Relaxed surfaces of Cu37Ga9Si6 (R3m)

Miller indices refer to the conventional cell with roughly a = 12.1 Å, c = 14.9 Å. A slab's termination, or an adsorbate's site, needn't be the most stable one. Unless it was free, the lattice is the bulk crystal's, which may come from another functional.

A (01-12) slab (74 Cu, 18 Ga and 12 Si atoms), relaxed in r2SCAN with the first 36 atoms held:
104
Lattice="8.5815 0 0 0 12.0971 0 0 0 24.9876" pbc="T T F"
Ga 1.151 0 10.671
Cu 5.331 6.049 10.813
Cu 5.992 2.094 11.05
Cu 5.992 10.003 11.05
Ga 1.667 3.978 11.121
Ga 1.667 8.119 11.121
Cu 7.27 0 11.34
Cu 2.887 1.685 11.421
Si 7.098 4.304 11.398
Si 7.098 7.793 11.398
Cu 2.887 10.412 11.421
Cu 0.072 2.132 11.52
Cu 4.392 3.86 11.536
Cu 2.87 6.049 11.493
Cu 4.392 8.237 11.536
Cu 0.072 9.966 11.52
Cu 0.307 6.049 11.595
Ga 4.773 0 11.83
Cu 0.362 0 13.157
Cu 0.1 3.892 13.23
Ga 4.585 6.049 13.205
Cu 7.089 6.049 13.206
Cu 0.1 8.205 13.23
Cu 2.836 0 13.368
Ga 6.906 1.513 13.353
Cu 4.272 2.183 13.37
Cu 2.781 4.293 13.362
Cu 2.781 7.804 13.362
Cu 4.272 9.914 13.37
Ga 6.906 10.584 13.353
Cu 5.997 3.891 13.641
Cu 5.997 8.206 13.641
Si 1.68 2.06 13.656
Si 1.68 10.038 13.656
Cu 1.034 6.049 14.065
Cu 5.097 0 14.384
Ga 4.715 0 6.918
Cu 0.08 2.358 7.239
Ga 6.945 4.463 7.172
Cu 0.27 6.049 7.218
Ga 6.945 7.634 7.172
Cu 0.08 9.739 7.239
Cu 7.243 0 7.26
Cu 2.877 1.666 7.261
Cu 4.237 3.831 7.328
Cu 2.845 6.049 7.338
Cu 4.237 8.266 7.328
Cu 2.877 10.431 7.261
Si 1.785 3.971 7.489
Si 1.785 8.126 7.489
Cu 6.004 2.12 7.563
Cu 6.004 9.977 7.563
Cu 1.043 0 7.908
Cu 5.176 6.049 8.105
Ga 7.734 1.432 9.247
Ga 7.734 10.665 9.247
Cu 3.148 0 9.292
Cu 1.702 2.22 9.334
Si 4.215 2.193 9.267
Cu 8.461 3.895 9.332
Cu 8.461 8.202 9.332
Cu 1.702 9.877 9.334
Si 4.215 9.904 9.267
Cu 5.598 0 9.424
Cu 5.848 3.966 9.397
Cu 3.376 4.664 9.422
Cu 1.313 6.049 9.39
Cu 3.376 7.433 9.422
Cu 5.848 8.131 9.397
Cu 7.363 6.049 9.472
Cu 8.431 2.175 15.303
Cu 8.431 9.922 15.303
Cu 1.246 0 15.418
Cu 5.806 2.103 15.446
Si 4.189 3.857 15.434
Ga 7.76 4.653 15.366
Cu 3.098 6.049 15.402
Cu 5.619 6.049 15.408
Ga 7.76 7.444 15.366
Si 4.189 8.24 15.434
Cu 5.806 9.994 15.446
Cu 7.328 0 15.541
Cu 3.239 1.454 15.465
Cu 1.678 3.823 15.485
Cu 1.678 8.274 15.485
Cu 3.239 10.643 15.465
Cu 5.349 0 17.045
Cu 5.977 3.994 17.129
Cu 5.977 8.104 17.129
Ga 1.159 6.049 17.221
Si 7.049 1.772 17.433
Cu 7.324 6.049 17.415
Si 7.049 10.325 17.433
Cu 2.905 0 17.488
Ga 1.728 2.092 17.499
Cu 4.319 2.21 17.503
Cu 8.517 3.737 17.488
Cu 3.064 4.438 17.482
Cu 3.064 7.659 17.482
Cu 8.517 8.361 17.488
Cu 4.319 9.887 17.503
Ga 1.728 10.005 17.499
Cu 0.147 0 17.628
Ga 4.868 6.049 17.995

A (01-12) slab (74 Cu, 18 Ga and 12 Si atoms), relaxed in r2SCAN with the first 36 atoms held:
104
Lattice="8.5815 0 0 0 12.0971 0 0 0 25.1236" pbc="T T F"
Cu 1.089 0 10.464
Cu 5.152 6.049 10.783
Ga 7.76 1.399 11.749
Cu 8.427 3.842 11.736
Cu 8.427 8.255 11.736
Ga 7.76 10.698 11.749
Cu 3.195 0 11.799
Cu 1.682 2.213 11.832
Si 4.195 2.244 11.811
Cu 1.307 6.049 11.82
Cu 1.682 9.885 11.832
Si 4.195 9.853 11.811
Cu 5.648 0 11.862
Cu 5.858 3.944 11.885
Cu 3.368 4.656 11.898
Cu 3.368 7.441 11.898
Cu 5.858 8.153 11.885
Cu 7.405 6.049 11.966
Ga 1.151 0 13.157
Cu 5.331 6.049 13.3
Cu 5.992 2.094 13.536
Cu 5.992 10.003 13.536
Ga 1.667 3.978 13.608
Ga 1.667 8.119 13.608
Cu 7.27 0 13.826
Cu 2.887 1.685 13.907
Si 7.098 4.304 13.884
Si 7.098 7.793 13.884
Cu 2.887 10.412 13.907
Cu 0.072 2.132 14.007
Cu 4.392 3.86 14.022
Cu 2.87 6.049 13.979
Cu 4.392 8.237 14.022
Cu 0.072 9.966 14.007
Cu 0.307 6.049 14.082
Ga 4.773 0 14.317
Ga 1.126 6.049 7.173
Cu 6.046 0 7.367
Ga 1.779 2.113 7.461
Ga 1.779 9.984 7.461
Cu 5.924 3.95 7.612
Cu 5.924 8.148 7.612
Si 7.148 1.965 7.829
Cu 2.787 4.311 7.791
Cu 7.231 6.049 7.767
Cu 2.787 7.786 7.791
Si 7.148 10.132 7.829
Cu 0.274 0 7.873
Cu 4.517 1.991 7.942
Cu 0.091 3.932 7.9
Ga 4.678 6.049 7.926
Cu 0.091 8.165 7.9
Cu 4.517 10.106 7.942
Cu 2.776 0 7.96
Ga 4.674 0 9.502
Cu 0.17 2.144 9.64
Cu 0.17 9.953 9.64
Cu 7.21 0 9.669
Cu 4.307 3.876 9.699
Cu 0.336 6.049 9.652
Cu 2.871 6.049 9.735
Cu 4.307 8.221 9.699
Cu 2.868 1.749 9.795
Ga 6.936 4.515 9.753
Ga 6.936 7.582 9.753
Cu 2.868 10.348 9.795
Si 1.715 3.987 10.028
Si 1.715 8.11 10.028
Cu 6.031 2.134 10.1
Cu 6.031 9.963 10.1
Cu 0.379 0 15.584
Cu 0.094 3.937 15.707
Ga 4.598 6.049 15.682
Cu 7.124 6.049 15.671
Cu 0.094 8.16 15.707
Ga 6.859 1.515 15.84
Cu 4.308 2.146 15.849
Cu 2.777 4.271 15.817
Cu 2.777 7.826 15.817
Cu 4.308 9.951 15.849
Ga 6.859 10.582 15.84
Cu 2.905 0 15.902
Cu 6.003 3.936 16.125
Cu 6.003 8.161 16.125
Si 1.665 2.036 16.23
Si 1.665 10.061 16.23
Cu 1.022 6.049 16.654
Cu 4.938 0 17.3
Cu 8.381 2.226 17.697
Cu 8.381 9.871 17.697
Cu 1.284 0 17.813
Cu 7.311 0 17.798
Cu 3.151 6.049 17.817
Cu 1.665 3.855 17.897
Si 4.148 3.927 17.885
Cu 5.694 6.049 17.884
Cu 1.665 8.242 17.897
Si 4.148 8.17 17.885
Cu 3.213 1.69 18.017
Cu 5.827 2.237 17.952
Ga 7.802 4.677 18.024
Ga 7.802 7.42 18.024
Cu 5.827 9.86 17.952
Cu 3.213 10.407 18.017

A (11-20) slab (74 Cu, 18 Ga and 12 Si atoms), relaxed in r2SCAN with the first 36 atoms held:
104
Lattice="8.5815 0 0 0.11 12.1744 0 0 0 24.6768" pbc="T T F"
Cu 5.324 0.063 10.707
Ga 0.986 6.001 10.713
Ga 1.84 10.092 10.828
Cu 5.86 8.159 10.999
Si 1.594 2.049 11.059
Cu 5.91 4.013 11.069
Cu 2.833 0.05 11.419
Ga 7.025 1.772 11.384
Cu 2.755 7.788 11.408
Cu 0.093 8.259 11.446
Si 7.067 10.395 11.374
Cu 4.3 2.187 11.502
Cu 8.591 3.881 11.47
Cu 2.695 4.292 11.471
Cu 7.065 6.084 11.527
Cu 4.475 10.108 11.498
Cu 0.374 12.076 11.52
Si 4.552 6.063 11.558
Si 4.607 12.151 13.119
Cu 0.038 2.172 13.231
Cu 4.42 4.021 13.179
Cu 0.319 5.988 13.157
Cu 4.355 8.274 13.174
Cu 8.646 9.969 13.206
Cu 2.75 10.38 13.205
Cu 7.12 12.171 13.15
Cu 2.7 1.701 13.269
Si 7.012 4.307 13.303
Cu 2.888 6.137 13.258
Ga 7.08 7.86 13.292
Si 1.649 8.136 13.618
Cu 5.965 10.1 13.607
Cu 5.805 2.072 13.677
Ga 1.785 4.005 13.849
Cu 5.379 6.15 13.97
Ga 1.041 12.088 13.964
Si 6.535 10.109 6.893
Si 4.77 5.78 7.115
Cu 2.843 0.104 7.249
Ga 7.353 1.622 7.221
Cu 4.186 2.258 7.248
Cu 2.779 4.493 7.192
Cu 7.166 6.032 7.247
Cu 4.237 10.006 7.199
Cu 0.099 3.83 7.269
Cu 3.122 7.498 7.311
Cu 8.325 8.623 7.27
Cu 8.374 11.433 7.28
Si 1.714 2.167 7.473
Cu 6.138 3.834 7.502
Ga 0.976 6.169 7.507
Cu 5.696 7.989 7.607
Ga 1.834 10.046 7.585
Cu 5.552 12.169 7.706
Cu 1.227 0.1 9.2
Ga 4.203 3.905 9.226
Cu 1.466 8.058 9.212
Cu 5.818 2.068 9.253
Cu 1.669 3.857 9.334
Cu 7.699 4.724 9.339
Ga 7.578 7.467 9.279
Cu 5.952 10.092 9.285
Cu 3.668 11.17 9.293
Cu 7.345 0.032 9.431
Cu 3.282 1.508 9.36
Cu 8.433 2.272 9.393
Cu 3.074 6.091 9.424
Cu 5.561 6.063 9.415
Ga 3.956 8.597 9.358
Cu 8.444 9.972 9.411
Cu 7.4 6.119 15.246
Cu 3.019 0.004 15.253
Ga 3.901 2.51 15.318
Cu 8.389 3.885 15.266
Cu 3.337 7.596 15.317
Cu 8.488 8.359 15.283
Cu 1.724 9.944 15.343
Cu 7.754 10.811 15.338
Cu 5.616 12.151 15.262
Ga 7.523 1.379 15.398
Cu 5.897 4.005 15.391
Cu 3.613 5.083 15.384
Cu 5.874 8.156 15.423
Cu 1.411 1.971 15.464
Cu 1.282 6.187 15.477
Ga 4.258 9.992 15.451
Cu 5.497 6.082 16.971
Cu 5.641 1.902 17.07
Ga 1.779 3.958 17.092
Ga 0.921 0.082 17.17
Si 1.769 8.254 17.204
Cu 6.193 9.922 17.174
Cu 3.067 1.411 17.366
Cu 8.27 2.536 17.406
Cu 8.319 5.346 17.396
Cu 2.898 6.191 17.428
Cu 4.241 8.345 17.429
Cu 0.154 9.917 17.408
Cu 7.221 12.119 17.43
Cu 4.182 3.919 17.477
Ga 7.408 7.709 17.456
Cu 2.834 10.581 17.485
Si 4.825 11.867 17.562
Si 6.48 4.022 17.783

A (10-11) slab (74 Cu, 18 Ga and 12 Si atoms), relaxed in r2SCAN with the first 54 atoms held:
104
Lattice="8.5815 0 0 -0.055 8.5813 0 0 0 31.3023" pbc="T T F"
Cu 3.313 3.272 11.461
Cu 5.276 5.248 11.461
Cu 0.045 8.482 11.635
Cu 5.997 0.193 11.924
Cu 8.372 2.584 11.924
Cu 2.815 5.729 11.94
Cu 5.803 2.76 11.957
Cu 0.252 5.802 12.012
Cu 2.726 8.293 12.012
Cu 1.627 1.503 13.148
Si 4.14 1.51 13.111
Ga 1.612 4.007 13.147
Si 7.043 4.432 13.111
Ga 4.53 6.944 13.147
Cu 7.034 6.945 13.148
Cu 4.337 4.218 13.523
Ga 7.705 0.87 13.666
Cu 0.979 7.554 13.753
Cu 5.937 2.628 14.433
Cu 2.726 5.818 14.503
Cu 0.017 2.988 14.738
Cu 0.045 5.442 14.694
Cu 3.085 8.501 14.694
Cu 5.538 8.545 14.738
Cu 2.832 2.603 14.984
Cu 5.942 5.733 14.984
Ga 1.096 0.883 15.651
Ga 7.65 7.48 15.651
Cu 4.217 4.337 16.005
Cu 7.215 1.358 16.123
Si 1.625 4.452 16.294
Si 4.085 6.928 16.294
Cu 1.572 6.965 16.287
Ga 4.718 1.706 16.468
Ga 6.851 3.853 16.468
Cu 2.832 0.227 17.375
Cu 0.307 2.647 17.404
Cu 8.317 5.748 17.375
Cu 5.882 8.257 17.404
Cu 2.781 2.796 17.552
Cu 5.748 5.782 17.552
Cu -0.038 8.565 17.762
Cu 3.258 5.29 18.066
Cu 5.042 3.517 18.268
Ga 6.851 1.719 18.616
Ga 1.557 6.98 18.791
Cu 1.197 4.253 18.999
Cu 4.282 7.357 18.999
Cu 4.217 1.259 19.102
Cu 7.295 4.356 19.102
Si 1.625 1.549 19.216
Si 6.988 6.947 19.216
Cu 3.258 3.326 20.042
Cu 5.221 5.302 20.042
Cu 4.281 4.336 7.531
Cu 7.319 1.453 7.64
Ga 4.901 1.837 7.703
Ga 6.727 3.848 7.695
Cu 1.551 7.189 7.709
Ga 1.141 1.052 7.76
Si 1.932 4.876 7.893
Si 3.875 6.676 7.932
Cu 0.33 3.238 8.332
Cu 3.264 0.217 8.546
Cu 5.732 8.314 8.687
Cu 2.785 2.715 8.817
Cu 8.402 5.683 8.755
Cu 5.825 5.767 8.902
Cu 8.193 8.143 9.055
Cu 5.146 3.383 9.705
Cu 3.421 5.099 9.729
Ga 6.997 1.637 10.031
Ga 1.644 6.95 10.152
Cu 1.245 4.119 10.444
Cu 4.353 7.304 10.437
Cu 4.236 1.207 10.548
Cu 7.349 4.291 10.487
Si 1.668 1.56 10.608
Si 6.959 6.872 10.607
Cu -0.014 8.531 20.248
Cu 8.37 2.574 20.396
Cu 6.028 0.3 20.489
Cu 5.794 2.881 20.536
Cu 2.727 5.741 20.502
Cu 2.577 8.361 20.546
Cu 0.188 5.765 20.609
Si 4.156 1.468 21.588
Cu 6.948 6.965 21.614
Ga 4.426 7.068 21.63
Cu 1.539 1.559 21.831
Ga 1.775 4.041 22.054
Si 6.705 4.598 22.06
Cu 4.298 4.355 22.164
Cu 0.866 7.652 22.428
Ga 7.755 0.845 22.483
Cu 8.302 3.108 22.856
Cu 5.856 2.512 22.993
Cu 0.084 5.506 23.109
Cu 2.665 6.082 23.086
Cu 3.024 8.551 23.082
Cu 5.573 0.048 23.191
Cu 3.276 2.517 23.384
Cu 5.432 6.064 23.557
Ga 7.479 7.33 24.169
